Relaxed structures from a DFT study of a neutral In atom on Al's site in clean AlN(000-1)-2×2 with Al adatoms

They can include metastable forms and reference structures, such as a clean host or a free molecule. Learned potentials proposed many of the starting structures, and made any amorphous part.

A slab (Al62H18InN63), relaxed in r2SCAN+rVV10 with the first 45 atoms held:
144
Lattice="10.7519 0 0 -5.3759 9.3114 0 0 0 27.5" pbc="T T F"
H 3.158 0.852 6
H 8.435 2.309 6
H -0.841 3.047 6
H -2.218 3.955 6
H 3.059 5.413 6
H 4.535 6.151 6
H 3.158 7.059 6
H -2.317 8.517 6
H -0.841 9.255 6
N 3.584 0 6.337
N -1.792 3.104 6.337
N 3.584 6.208 6.337
H 8.96 0 6.707
H 0.896 1.552 6.707
H 6.272 1.552 6.707
H 3.584 3.104 6.707
H 0.896 4.656 6.707
H 6.272 4.656 6.707
H -1.792 6.208 6.707
H -4.48 7.76 6.707
H 0.896 7.76 6.707
Al 3.584 0 8.287
Al 8.96 0 8.287
Al 0.896 1.552 8.287
Al 6.272 1.552 8.287
Al -1.792 3.104 8.287
Al 3.584 3.104 8.287
Al 0.896 4.656 8.287
Al 6.272 4.656 8.287
Al -1.792 6.208 8.287
Al 3.584 6.208 8.287
Al -4.48 7.76 8.287
Al 0.896 7.76 8.287
N 1.792 0 8.875
N 7.168 0 8.875
N -0.896 1.552 8.875
N 4.48 1.552 8.875
N 1.792 3.104 8.875
N 7.168 3.104 8.875
N -0.896 4.656 8.875
N 4.48 4.656 8.875
N -3.584 6.208 8.875
N 1.792 6.208 8.875
N -0.896 7.76 8.875
N 4.48 7.76 8.875
Al 7.168 0.001 10.752
Al 4.479 1.551 10.767
Al 9.853 1.553 10.761
Al 1.793 3.105 10.752
Al 7.171 3.102 10.761
Al -0.896 4.654 10.767
Al 4.477 4.657 10.761
Al -3.583 6.209 10.752
Al 1.795 6.206 10.761
Al -0.898 7.761 10.761
Al 4.479 7.757 10.767
Al -3.582 9.31 10.761
N 8.96 0.001 11.376
N 0.896 1.551 11.365
N 6.273 1.553 11.376
N 3.583 3.107 11.379
N 8.959 3.102 11.38
N 0.899 4.657 11.379
N 6.271 4.655 11.365
N -1.792 6.209 11.376
N 3.582 6.205 11.382
N -4.479 7.76 11.376
N 0.895 7.758 11.365
N -1.793 9.31 11.38
Al 0.895 1.551 13.241
Al 6.273 4.656 13.241
Al 0.895 7.76 13.241
Al 3.582 0 13.264
Al 8.958 0 13.261
Al 6.273 1.554 13.261
Al -1.791 3.102 13.264
Al 3.582 3.106 13.264
Al 0.899 4.656 13.265
Al -1.791 6.209 13.261
Al 3.582 6.205 13.268
Al -4.479 7.758 13.261
N 1.784 0.009 13.873
N -0.884 1.55 13.873
N 4.479 1.554 13.854
N 1.785 3.091 13.878
N 7.163 3.115 13.873
N -0.894 4.656 13.854
N 4.495 4.655 13.879
N 1.784 6.22 13.879
N 7.164 6.196 13.872
N -0.884 7.761 13.873
N 4.479 7.758 13.854
N 1.784 9.302 13.872
Al 4.478 1.556 15.729
Al -0.891 4.656 15.729
Al 4.478 7.756 15.729
Al 1.781 0.008 15.759
Al -0.883 1.546 15.759
Al 1.781 3.085 15.769
Al 7.166 3.117 15.759
Al 4.501 4.655 15.77
Al 1.781 6.226 15.77
Al 7.166 6.194 15.758
Al -0.883 7.764 15.759
Al 1.781 9.303 15.758
N 3.577 -0.001 16.308
N 8.953 0.001 16.309
N 6.276 1.558 16.309
N -1.789 3.097 16.309
N 3.578 3.113 16.311
N 0.907 4.656 16.311
N -1.789 6.214 16.309
N 3.578 6.198 16.311
N -4.476 7.753 16.309
N 0.889 1.539 16.5
N 6.287 4.656 16.501
N 0.889 7.772 16.5
Al 3.626 0.112 18.166
Al 6.153 1.571 18.166
Al 3.62 3.04 18.187
Al -1.716 3.197 18.166
Al 0.823 4.656 18.187
Al -1.716 6.114 18.166
Al 3.621 6.271 18.187
Al 6.153 7.74 18.166
Al 3.626 9.199 18.166
Al 0.875 1.515 18.487
Al 6.314 4.656 18.487
Al 0.875 7.796 18.487
N 4.47 1.569 18.734
N -0.876 4.656 18.734
N 4.47 7.742 18.734
N 1.819 3.151 18.848
N 4.426 4.656 18.848
N 1.819 6.161 18.848
N 7.218 0.12 18.916
N 9.727 1.535 18.916
N 7.247 3 18.916
N -3.505 6.311 18.916
N -1.025 7.776 18.916
N -3.534 9.191 18.916
Al 8.064 1.552 19.727
Al -2.688 7.759 19.727
In 2.688 4.656 20.219

A slab (Al62H18InN63), relaxed in r2SCAN+rVV10 with the first 45 atoms held:
144
Lattice="10.7519 0 0 -5.3759 9.3114 0 0 0 27.5" pbc="T T F"
H 3.158 0.852 6
H 8.435 2.309 6
H -0.841 3.047 6
H -2.218 3.955 6
H 3.059 5.413 6
H 4.535 6.151 6
H 3.158 7.059 6
H -2.317 8.517 6
H -0.841 9.255 6
N 3.584 0 6.337
N -1.792 3.104 6.337
N 3.584 6.208 6.337
H 8.96 0 6.707
H 0.896 1.552 6.707
H 6.272 1.552 6.707
H 3.584 3.104 6.707
H 0.896 4.656 6.707
H 6.272 4.656 6.707
H -1.792 6.208 6.707
H -4.48 7.76 6.707
H 0.896 7.76 6.707
Al 3.584 0 8.287
Al 8.96 0 8.287
Al 0.896 1.552 8.287
Al 6.272 1.552 8.287
Al -1.792 3.104 8.287
Al 3.584 3.104 8.287
Al 0.896 4.656 8.287
Al 6.272 4.656 8.287
Al -1.792 6.208 8.287
Al 3.584 6.208 8.287
Al -4.48 7.76 8.287
Al 0.896 7.76 8.287
N 1.792 0 8.875
N 7.168 0 8.875
N -0.896 1.552 8.875
N 4.48 1.552 8.875
N 1.792 3.104 8.875
N 7.168 3.104 8.875
N -0.896 4.656 8.875
N 4.48 4.656 8.875
N -3.584 6.208 8.875
N 1.792 6.208 8.875
N -0.896 7.76 8.875
N 4.48 7.76 8.875
Al 7.168 0.002 10.752
Al 4.479 1.55 10.765
Al 9.854 1.553 10.761
Al 1.793 3.105 10.752
Al 7.17 3.102 10.76
Al -0.897 4.654 10.765
Al 4.478 4.658 10.761
Al -3.582 6.208 10.752
Al 1.795 6.207 10.761
Al -0.898 7.76 10.761
Al 4.479 7.758 10.765
Al -3.582 9.31 10.761
N 8.959 0.001 11.376
N 0.895 1.551 11.369
N 6.272 1.553 11.382
N 3.585 3.106 11.376
N 8.958 3.103 11.38
N 0.898 4.658 11.376
N 6.271 4.655 11.367
N -1.791 6.208 11.382
N 3.583 6.206 11.386
N -4.478 7.759 11.376
N 0.895 7.758 11.367
N -1.792 9.309 11.38
Al 0.896 1.552 13.247
Al 6.272 4.656 13.241
Al 0.896 7.759 13.241
Al 8.957 0.002 13.258
Al 6.269 1.552 13.268
Al 3.584 3.107 13.258
Al 8.957 3.102 13.261
Al 0.899 4.657 13.258
Al -1.791 6.205 13.267
Al 3.585 6.21 13.271
Al -4.477 7.758 13.258
Al -1.792 9.308 13.261
N 1.789 0.004 13.871
N -0.891 1.552 13.871
N 4.472 1.552 13.862
N 1.79 3.099 13.87
N 7.161 3.115 13.879
N -0.892 4.649 13.862
N 4.493 4.655 13.88
N 1.785 6.219 13.879
N 7.161 6.196 13.878
N -0.883 7.759 13.879
N 4.484 7.766 13.862
N 1.785 9.3 13.878
Al 4.459 1.552 15.736
Al -0.885 4.638 15.736
Al 4.491 7.778 15.736
Al 1.789 0.006 15.755
Al -0.889 1.552 15.755
Al 1.789 3.098 15.754
Al 7.156 3.118 15.764
Al 4.498 4.659 15.764
Al 1.786 6.225 15.764
Al 7.162 6.19 15.763
Al -0.878 7.756 15.764
Al 1.78 9.297 15.763
N 8.948 0.013 16.337
N 6.262 1.552 16.303
N 3.578 3.12 16.337
N 8.948 3.09 16.337
N 0.914 4.659 16.337
N -1.787 6.199 16.303
N 3.589 6.216 16.303
N -4.462 7.756 16.337
N -1.798 9.295 16.337
N 0.896 1.552 16.419
N 6.272 4.656 16.51
N 0.896 7.759 16.511
Al 6.109 1.552 18.144
Al -1.711 6.067 18.144
Al 3.665 6.348 18.144
Al 3.651 0.045 18.204
Al 3.651 3.059 18.204
Al -1.786 3.184 18.204
Al 0.823 4.691 18.204
Al 6.199 7.724 18.204
Al 3.59 9.231 18.204
Al 6.272 4.656 18.497
Al 0.896 7.759 18.497
In 0.896 1.552 18.678
N 4.435 1.552 18.745
N -0.873 4.616 18.745
N 4.503 7.799 18.745
N 7.155 0.103 18.926
N 7.156 3 18.926
N 4.397 4.718 18.926
N -3.488 6.248 18.926
N 1.888 6.167 18.926
N -0.979 7.697 18.926
N 9.556 1.552 19.027
N 1.942 3.363 19.027
N -3.434 9.052 19.026
Al 7.911 1.552 19.786
Al 2.765 4.788 19.786
Al -2.611 7.627 19.786

A slab (Al62H18InN63), relaxed in r2SCAN+rVV10 with the first 45 atoms held:
144
Lattice="10.7519 0 0 -5.3759 9.3114 0 0 0 27.5" pbc="T T F"
H 3.158 0.852 6
H 8.435 2.309 6
H -0.841 3.047 6
H -2.218 3.955 6
H 3.059 5.413 6
H 4.535 6.151 6
H 3.158 7.059 6
H -2.317 8.517 6
H -0.841 9.255 6
N 3.584 0 6.337
N -1.792 3.104 6.337
N 3.584 6.208 6.337
H 8.96 0 6.707
H 0.896 1.552 6.707
H 6.272 1.552 6.707
H 3.584 3.104 6.707
H 0.896 4.656 6.707
H 6.272 4.656 6.707
H -1.792 6.208 6.707
H -4.48 7.76 6.707
H 0.896 7.76 6.707
Al 3.584 0 8.287
Al 8.96 0 8.287
Al 0.896 1.552 8.287
Al 6.272 1.552 8.287
Al -1.792 3.104 8.287
Al 3.584 3.104 8.287
Al 0.896 4.656 8.287
Al 6.272 4.656 8.287
Al -1.792 6.208 8.287
Al 3.584 6.208 8.287
Al -4.48 7.76 8.287
Al 0.896 7.76 8.287
N 1.792 0 8.875
N 7.168 0 8.875
N -0.896 1.552 8.875
N 4.48 1.552 8.875
N 1.792 3.104 8.875
N 7.168 3.104 8.875
N -0.896 4.656 8.875
N 4.48 4.656 8.875
N -3.584 6.208 8.875
N 1.792 6.208 8.875
N -0.896 7.76 8.875
N 4.48 7.76 8.875
Al 7.171 0 10.751
Al 4.479 1.551 10.768
Al 9.852 1.553 10.761
Al 1.793 3.106 10.752
Al 7.173 3.103 10.758
Al -0.898 4.654 10.767
Al 4.477 4.658 10.762
Al -3.583 6.21 10.752
Al 1.794 6.207 10.759
Al -0.898 7.759 10.76
Al 4.479 7.759 10.767
Al -3.584 9.308 10.758
N 8.961 0.002 11.384
N 0.894 1.548 11.363
N 6.279 1.553 11.371
N 3.583 3.107 11.378
N 8.959 3.102 11.388
N 0.896 4.66 11.377
N 6.274 4.654 11.363
N -1.792 6.209 11.384
N 3.581 6.208 11.38
N -4.479 7.76 11.385
N 0.895 7.758 11.37
N -1.796 9.305 11.374
Al 0.893 1.55 13.235
Al 6.283 1.55 13.249
Al 6.275 4.658 13.235
Al 0.897 7.758 13.246
Al 8.962 0.001 13.27
Al 3.581 3.108 13.266
Al 8.959 3.103 13.275
Al 0.894 4.66 13.259
Al -1.794 6.207 13.269
Al 3.581 6.212 13.262
Al -4.479 7.76 13.272
Al -1.796 9.301 13.252
N 4.488 1.538 13.813
N 1.787 0.015 13.888
N -0.881 1.552 13.887
N 1.772 3.094 13.86
N 7.157 3.116 13.888
N -0.895 4.656 13.866
N 4.499 4.668 13.861
N 1.786 6.217 13.893
N 7.16 6.194 13.886
N -0.883 7.759 13.882
N 4.48 7.759 13.866
N 1.786 9.3 13.881
Al 4.493 1.529 15.666
Al 1.766 3.089 15.74
Al -0.896 4.653 15.741
Al 4.506 4.671 15.741
Al 4.483 7.758 15.741
Al 1.787 0.024 15.779
Al -0.877 1.554 15.775
Al 7.149 3.12 15.78
Al 1.787 6.216 15.786
Al 7.156 6.192 15.775
Al -0.876 7.755 15.767
Al 1.786 9.292 15.767
N 3.588 3.096 16.149
N 3.592 0.003 16.324
N 8.959 0.007 16.316
N 6.265 1.547 16.324
N 8.949 3.095 16.321
N 0.904 4.647 16.344
N -1.798 6.212 16.316
N 3.587 6.196 16.344
N -4.467 7.764 16.321
N 0.902 1.563 16.548
N 6.259 4.657 16.548
N 0.895 7.761 16.526
Al 3.667 0.026 18.181
Al 6.208 1.493 18.182
In 3.681 2.936 18.226
Al -1.75 3.192 18.179
Al 0.758 4.665 18.21
Al -1.753 6.104 18.173
Al 3.645 6.332 18.21
Al 6.175 7.767 18.179
Al 3.654 9.225 18.173
Al 0.896 7.76 18.523
Al 0.875 1.559 18.568
Al 6.276 4.678 18.568
N -0.93 4.651 18.748
N 4.501 7.786 18.748
N 7.275 0.08 18.938
N 9.726 1.555 18.943
N 7.221 2.982 18.941
N 1.843 6.119 18.935
N -3.522 6.321 18.943
N -1.019 7.706 18.938
N -3.505 9.204 18.941
N 4.618 1.312 18.95
N 1.714 3.248 19.112
N 4.394 4.795 19.112
Al 8.069 1.54 19.768
Al 2.657 4.709 19.808
Al -2.681 7.749 19.768

A slab (Al62H18InN63), relaxed in r2SCAN+rVV10 with the first 45 atoms held:
144
Lattice="10.7519 0 0 -5.3759 9.3114 0 0 0 27.5" pbc="T T F"
H 3.158 0.852 6
H 8.435 2.309 6
H -0.841 3.047 6
H -2.218 3.955 6
H 3.059 5.413 6
H 4.535 6.151 6
H 3.158 7.059 6
H -2.317 8.517 6
H -0.841 9.255 6
N 3.584 0 6.337
N -1.792 3.104 6.337
N 3.584 6.208 6.337
H 8.96 0 6.707
H 0.896 1.552 6.707
H 6.272 1.552 6.707
H 3.584 3.104 6.707
H 0.896 4.656 6.707
H 6.272 4.656 6.707
H -1.792 6.208 6.707
H -4.48 7.76 6.707
H 0.896 7.76 6.707
Al 3.584 0 8.287
Al 8.96 0 8.287
Al 0.896 1.552 8.287
Al 6.272 1.552 8.287
Al -1.792 3.104 8.287
Al 3.584 3.104 8.287
Al 0.896 4.656 8.287
Al 6.272 4.656 8.287
Al -1.792 6.208 8.287
Al 3.584 6.208 8.287
Al -4.48 7.76 8.287
Al 0.896 7.76 8.287
N 1.792 0 8.875
N 7.168 0 8.875
N -0.896 1.552 8.875
N 4.48 1.552 8.875
N 1.792 3.104 8.875
N 7.168 3.104 8.875
N -0.896 4.656 8.875
N 4.48 4.656 8.875
N -3.584 6.208 8.875
N 1.792 6.208 8.875
N -0.896 7.76 8.875
N 4.48 7.76 8.875
Al 7.169 0.001 10.755
Al 4.484 1.546 10.762
Al 9.848 1.55 10.756
Al 1.793 3.105 10.756
Al 7.172 3.102 10.764
Al -0.903 4.656 10.762
Al 4.483 4.661 10.756
Al -3.583 6.209 10.755
Al 1.795 6.213 10.756
Al -0.9 7.762 10.764
Al 4.479 7.757 10.771
Al -3.581 9.304 10.756
N 0.887 1.537 11.344
N 8.959 0 11.388
N 6.276 1.553 11.385
N 3.6 3.106 11.353
N 8.96 3.1 11.391
N 0.89 4.671 11.353
N 6.274 4.654 11.373
N -1.793 6.212 11.385
N 3.582 6.204 11.389
N -4.479 7.759 11.388
N 0.893 7.761 11.373
N -1.795 9.31 11.391
Al 0.885 1.534 13.209
Al 3.61 3.108 13.226
Al 0.887 4.68 13.226
Al 3.579 0.001 13.279
Al 6.278 1.552 13.272
Al -1.789 3.1 13.279
Al 6.277 4.654 13.25
Al -1.795 6.213 13.271
Al 3.581 6.203 13.277
Al 0.892 7.763 13.25
Al 6.27 7.756 13.275
Al 3.582 9.308 13.275
N 1.79 3.101 13.693
N 1.779 0.014 13.901
N -0.877 1.547 13.901
N 4.481 1.554 13.866
N 7.165 3.114 13.898
N -0.895 4.658 13.866
N 4.497 4.653 13.892
N 1.781 6.221 13.892
N 7.162 6.195 13.89
N -0.886 7.762 13.898
N 4.478 7.755 13.873
N 1.784 9.3 13.89
Al 4.518 1.535 15.741
Al -0.93 4.681 15.742
Al 9.838 1.515 15.796
In 1.767 3.061 15.791
Al 7.166 3.114 15.792
Al 4.538 4.666 15.787
Al 7.158 6.185 15.782
Al 1.772 6.263 15.787
Al 4.473 7.747 15.75
Al -0.886 7.763 15.792
Al -3.607 9.278 15.796
Al 1.778 9.291 15.782
N 3.572 0.003 16.342
N 6.3 1.541 16.34
N -1.784 3.095 16.342
N -1.816 6.226 16.34
N 3.573 6.188 16.337
N 6.266 7.723 16.339
N 3.556 9.288 16.339
N 3.765 3.103 16.401
N 0.805 4.812 16.401
N 6.3 4.659 16.547
N 0.884 7.785 16.547
N 0.792 1.372 16.641
Al 3.633 0.087 18.208
Al 6.159 1.535 18.196
Al 3.681 2.993 18.24
Al -1.741 3.189 18.208
Al 0.752 4.684 18.24
Al -1.75 6.102 18.196
Al 3.635 6.297 18.199
Al 6.16 7.75 18.2
Al 3.631 9.21 18.2
Al 6.277 4.651 18.542
Al 0.889 7.762 18.542
Al 0.874 1.514 18.586
N 4.489 1.521 18.811
N -0.928 4.648 18.811
N 4.477 7.755 18.762
N 1.851 3.206 18.934
N 7.225 0.097 18.962
N 9.715 1.543 18.987
N 7.218 2.985 18.951
N 4.361 4.656 18.978
N 1.852 6.105 18.978
N -3.528 6.306 18.962
N -1.024 7.744 18.952
N -3.521 9.185 18.987
Al 8.045 1.544 19.782
Al 2.686 4.653 19.77
Al -2.685 7.739 19.782

A slab (Al62H18InN63), relaxed in r2SCAN+rVV10 with the first 45 atoms held:
144
Lattice="10.7519 0 0 -5.3759 9.3114 0 0 0 27.5" pbc="T T F"
H 3.158 0.852 6
H 8.435 2.309 6
H -0.841 3.047 6
H -2.218 3.955 6
H 3.059 5.413 6
H 4.535 6.151 6
H 3.158 7.059 6
H -2.317 8.517 6
H -0.841 9.255 6
N 3.584 0 6.337
N -1.792 3.104 6.337
N 3.584 6.208 6.337
H 8.96 0 6.707
H 0.896 1.552 6.707
H 6.272 1.552 6.707
H 3.584 3.104 6.707
H 0.896 4.656 6.707
H 6.272 4.656 6.707
H -1.792 6.208 6.707
H -4.48 7.76 6.707
H 0.896 7.76 6.707
Al 3.584 0 8.287
Al 8.96 0 8.287
Al 0.896 1.552 8.287
Al 6.272 1.552 8.287
Al -1.792 3.104 8.287
Al 3.584 3.104 8.287
Al 0.896 4.656 8.287
Al 6.272 4.656 8.287
Al -1.792 6.208 8.287
Al 3.584 6.208 8.287
Al -4.48 7.76 8.287
Al 0.896 7.76 8.287
N 1.792 0 8.875
N 7.168 0 8.875
N -0.896 1.552 8.875
N 4.48 1.552 8.875
N 1.792 3.104 8.875
N 7.168 3.104 8.875
N -0.896 4.656 8.875
N 4.48 4.656 8.875
N -3.584 6.208 8.875
N 1.792 6.208 8.875
N -0.896 7.76 8.875
N 4.48 7.76 8.875
Al 1.787 3.108 10.747
Al 1.798 9.309 10.747
Al -0.898 1.553 10.764
Al 4.479 1.55 10.773
Al 7.176 3.106 10.756
Al -0.897 4.654 10.77
Al 4.478 4.664 10.756
Al -3.584 6.208 10.755
Al 1.794 6.207 10.764
Al -0.898 7.754 10.756
Al 4.479 7.758 10.77
Al -3.588 9.307 10.756
N 8.962 0.002 11.386
N 0.897 1.551 11.374
N 6.291 1.553 11.353
N -1.791 3.101 11.39
N 3.575 3.121 11.353
N 0.897 4.659 11.386
N 6.271 4.653 11.374
N -1.793 6.207 11.386
N 3.581 6.208 11.39
N -4.479 7.758 11.386
N 0.895 7.76 11.374
N -1.802 9.294 11.357
Al 6.299 1.552 13.226
Al 3.57 3.127 13.226
Al -1.806 9.288 13.23
Al 8.964 0.002 13.273
Al 0.899 1.552 13.253
Al -1.788 3.101 13.276
Al 0.896 4.66 13.273
Al 6.27 4.653 13.253
Al -1.796 6.205 13.273
Al 3.58 6.21 13.276
Al 0.894 7.762 13.253
Al 6.272 7.755 13.273
N 4.48 1.552 13.664
N 1.786 0.008 13.895
N -0.879 1.552 13.899
N 1.787 3.096 13.894
N 7.163 3.112 13.895
N -0.896 4.656 13.867
N 4.49 4.656 13.895
N 1.783 6.222 13.899
N 7.159 6.193 13.897
N -0.886 7.759 13.895
N 4.48 7.76 13.867
N 1.787 9.303 13.894
Al -0.896 4.656 15.742
Al 4.48 7.76 15.742
Al -0.872 1.552 15.793
In 4.48 1.552 15.75
Al 1.748 3.119 15.788
Al 7.203 3.134 15.789
Al 4.488 4.701 15.789
Al 1.78 6.229 15.793
Al 7.156 6.187 15.792
Al -0.887 7.714 15.789
Al -3.628 9.296 15.789
Al 1.827 9.281 15.788
N -1.763 3.108 16.344
N 0.878 4.679 16.344
N -1.804 6.181 16.344
N 3.573 6.235 16.344
N 6.254 7.736 16.344
N 3.613 9.308 16.344
N 6.474 1.552 16.407
N 3.483 3.279 16.407
N -1.893 9.137 16.407
N 0.907 1.552 16.549
N 6.267 4.647 16.549
N 0.891 7.769 16.549
Al 3.621 0.064 18.227
Al 6.198 1.552 18.227
Al 3.621 3.04 18.227
Al -1.73 3.201 18.205
Al 0.781 4.661 18.205
Al -1.739 6.105 18.205
Al 3.637 6.31 18.205
Al 6.157 7.754 18.205
Al 3.646 9.214 18.205
Al 0.9 1.552 18.554
Al 6.27 4.652 18.554
Al 0.894 7.764 18.554
N 4.48 1.552 18.684
N -0.896 4.656 18.789
N 4.48 7.76 18.789
N 7.241 0.104 18.994
N 9.741 1.552 18.957
N 7.241 3 18.993
N 1.845 3.219 18.993
N 4.353 4.667 18.993
N 1.849 6.108 18.958
N -3.526 6.307 18.958
N -1.023 7.748 18.993
N -3.531 9.196 18.993
Al 8.088 1.552 19.796
Al 2.676 4.677 19.796
Al -2.7 7.739 19.796

A slab (Al62H18InN63), relaxed in r2SCAN+rVV10 with the first 45 atoms held:
144
Lattice="10.7519 0 0 -5.3759 9.3114 0 0 0 27.5" pbc="T T F"
H 3.158 0.852 6
H 8.435 2.309 6
H -0.841 3.047 6
H -2.218 3.955 6
H 3.059 5.413 6
H 4.535 6.151 6
H 3.158 7.059 6
H -2.317 8.517 6
H -0.841 9.255 6
N 3.584 0 6.337
N -1.792 3.104 6.337
N 3.584 6.208 6.337
H 8.96 0 6.707
H 0.896 1.552 6.707
H 6.272 1.552 6.707
H 3.584 3.104 6.707
H 0.896 4.656 6.707
H 6.272 4.656 6.707
H -1.792 6.208 6.707
H -4.48 7.76 6.707
H 0.896 7.76 6.707
Al 3.584 0 8.287
Al 8.96 0 8.287
Al 0.896 1.552 8.287
Al 6.272 1.552 8.287
Al -1.792 3.104 8.287
Al 3.584 3.104 8.287
Al 0.896 4.656 8.287
Al 6.272 4.656 8.287
Al -1.792 6.208 8.287
Al 3.584 6.208 8.287
Al -4.48 7.76 8.287
Al 0.896 7.76 8.287
N 1.792 0 8.875
N 7.168 0 8.875
N -0.896 1.552 8.875
N 4.48 1.552 8.875
N 1.792 3.104 8.875
N 7.168 3.104 8.875
N -0.896 4.656 8.875
N 4.48 4.656 8.875
N -3.584 6.208 8.875
N 1.792 6.208 8.875
N -0.896 7.76 8.875
N 4.48 7.76 8.875
Al 9.831 1.553 10.74
Al 1.803 3.123 10.732
Al -3.571 9.29 10.74
Al 7.164 0.002 10.757
Al 4.476 1.55 10.776
Al 7.166 3.101 10.767
Al -0.895 4.651 10.776
Al 4.478 4.661 10.767
Al -3.581 6.205 10.758
Al 1.797 6.209 10.767
Al -0.897 7.757 10.766
Al 4.48 7.76 10.776
N 0.895 1.55 11.194
N 8.956 0.003 11.396
N 6.271 1.553 11.394
N 3.584 3.109 11.396
N 8.955 3.1 11.399
N 0.9 4.659 11.396
N 6.271 4.654 11.377
N -1.791 6.207 11.394
N 3.584 6.207 11.398
N -4.476 7.757 11.396
N 0.895 7.758 11.377
N -1.793 9.305 11.4
In 0.896 1.551 13.271
Al 6.265 1.552 13.287
Al 3.618 3.136 13.288
Al 8.914 3.116 13.292
Al 0.907 4.701 13.288
Al 6.272 4.655 13.259
Al -1.789 6.202 13.287
Al 3.587 6.213 13.29
Al 6.283 7.713 13.288
Al 0.896 7.759 13.259
Al -1.759 9.278 13.291
Al 3.538 9.298 13.288
N 4.47 1.552 13.881
N 7.13 3.121 13.91
N -0.891 4.647 13.881
N 4.514 4.679 13.91
N 1.795 6.249 13.91
N 7.171 6.166 13.909
N -0.862 7.735 13.91
N 4.485 7.768 13.881
N 1.754 9.293 13.909
N 9.676 1.551 13.976
N 1.881 3.259 13.975
N -3.495 9.156 13.976
Al 4.48 1.552 15.759
Al 9.834 1.551 15.836
Al 1.802 3.122 15.836
Al 7.152 3.121 15.802
Al -0.896 4.655 15.76
Al 4.503 4.659 15.802
Al 1.784 6.229 15.802
Al 7.16 6.185 15.801
Al -0.873 7.755 15.802
Al 4.48 7.759 15.759
Al -3.574 9.292 15.836
Al 1.777 9.293 15.801
N 6.277 1.551 16.351
N 3.6 3.11 16.369
N 8.946 3.114 16.369
N 0.893 4.672 16.369
N -1.795 6.212 16.351
N 3.581 6.202 16.351
N 6.269 7.742 16.369
N -1.776 9.305 16.369
N 3.57 9.3 16.369
N 0.896 1.552 16.534
N 6.272 4.655 16.565
N 0.896 7.759 16.565
Al 3.651 0.097 18.22
Al 6.163 1.551 18.209
Al 3.651 3.006 18.22
Al -1.741 3.21 18.221
Al 0.778 4.665 18.221
Al -1.738 6.113 18.209
Al 3.638 6.302 18.209
Al 6.154 7.749 18.221
Al 3.634 9.204 18.221
Al 0.896 1.551 18.542
Al 6.272 4.655 18.554
Al 0.896 7.759 18.554
N 4.487 1.551 18.8
N -0.9 4.662 18.8
N 4.476 7.753 18.8
N 7.228 0.106 18.974
N 9.731 1.551 18.96
N 7.228 2.997 18.973
N 1.854 3.211 18.96
N 4.357 4.656 18.973
N 1.854 6.101 18.973
N -3.522 6.313 18.974
N -1.019 7.758 18.973
N -3.522 9.203 18.96
Al 8.064 1.551 19.782
Al 2.688 4.655 19.782
Al -2.688 7.759 19.783
